Relaxed crystal structures

LiNi2FeO4 (Pmm2), relaxed in r2SCAN+U:
{"group": "Pmm2", "cell": {"a": 2.972, "b": 4.077, "c": 5.922}, "sites": [["Li", "1a", 0, 0, -0.005], ["Fe", "1d", 0.5, 0.5, 0.2508], ["Ni", "1a", 0, 0, 0.5194], ["Ni", "1d", 0.5, 0.5, 0.7699], ["O", "1b", 0, 0.5, 0.0248], ["O", "1c", 0.5, 0, 0.2705], ["O", "1b", 0, 0.5, 0.5047], ["O", "1c", 0.5, 0, 0.7565]]}

LiNi3FeO5 (Cm), relaxed in r2SCAN+U:
{"group": "Cm", "cell": {"a": 9.803, "b": 2.961, "c": 7.221, "beta": 119.89}, "sites": [["Li", "2a", 0.004, 0, 0.006], ["Fe", "2a", 0.2056, 0, 0.8044], ["Ni", "2a", 0.3984, 0, 0.597], ["Ni", "2a", 0.595, 0, 0.3843], ["Ni", "2a", 0.7962, 0, 0.1958], ["O", "2a", 0.0023, 0, 0.5001], ["O", "2a", 0.2019, 0, 0.3011], ["O", "2a", 0.3915, 0, 0.0925], ["O", "2a", 0.6047, 0, 0.8843], ["O", "2a", 0.7938, 0, 0.6938]]}

LiNi3FeO5 (Cm), relaxed in r2SCAN+U:
{"group": "Cm", "cell": {"a": 9.32, "b": 4.161, "c": 6.553, "beta": 134.73}, "sites": [["Li", "2a", -0.002, 0, 0.002], ["Fe", "2a", 0.3963, 0, 0.6034], ["Ni", "2a", 0.7964, 0, 0.1935], ["Ni", "2a", 0.5959, 0, 0.3913], ["Ni", "2a", 0.2024, 0, 0.8053], ["O", "2a", 0.4954, 0, -0.0118], ["O", "2a", 0.8952, 0, 0.5902], ["O", "2a", 0.306, 0, 0.2094], ["O", "2a", 0.1056, 0, 0.4079], ["O", "2a", 0.685, 0, 0.7896]]}

LiNiFeO3 (Pm), relaxed in r2SCAN+U:
{"group": "Pm", "cell": {"a": 5.072, "b": 2.956, "c": 7.201, "beta": 90.78}, "sites": [["Fe", "1a", 0.007, 0, 0.013], ["Fe", "1b", 0.8195, 0.5, 0.6543], ["Ni", "1a", 0.6446, 0, 0.315], ["Ni", "1a", 0.3236, 0, 0.6589], ["Li", "1b", 0.4875, 0.5, 0.001], ["Li", "1b", 0.1677, 0.5, 0.3237], ["O", "1a", 0.9779, 0, 0.5008], ["O", "1b", 0.8252, 0.5, 0.1531], ["O", "1a", 0.673, 0, 0.8172], ["O", "1b", 0.493, 0.5, 0.4947], ["O", "1a", 0.3175, 0, 0.1546], ["O", "1b", 0.1456, 0.5, 0.8269]]}

Ni2CrOsO6 (R3), relaxed in r2SCAN+U:
{"group": "R3", "cell": {"a": 5.053, "c": 13.671}, "sites": [["Ni", "3a", 0, 0, 0.289], ["Ni", "3a", 0, 0, 0.7913], ["Cr", "3a", 0, 0, -0.0094], ["Os", "3a", 0, 0, 0.4891], ["O", "9b", 0.0387, 0.3519, 0.0638], ["O", "9b", 0.6536, 0.9635, 0.5628]]}

LiNiFeO3 (Imm2), relaxed in r2SCAN+U:
{"group": "Imm2", "cell": {"a": 2.952, "b": 4.099, "c": 8.886}, "sites": [["Li", "2a", 0, 0, -0.0068], ["Fe", "2a", 0, 0, 0.6583], ["Ni", "2a", 0, 0, 0.3321], ["O", "2b", 0, 0.5, 0.0008], ["O", "2b", 0, 0.5, 0.6682], ["O", "2b", 0, 0.5, 0.3163]]}
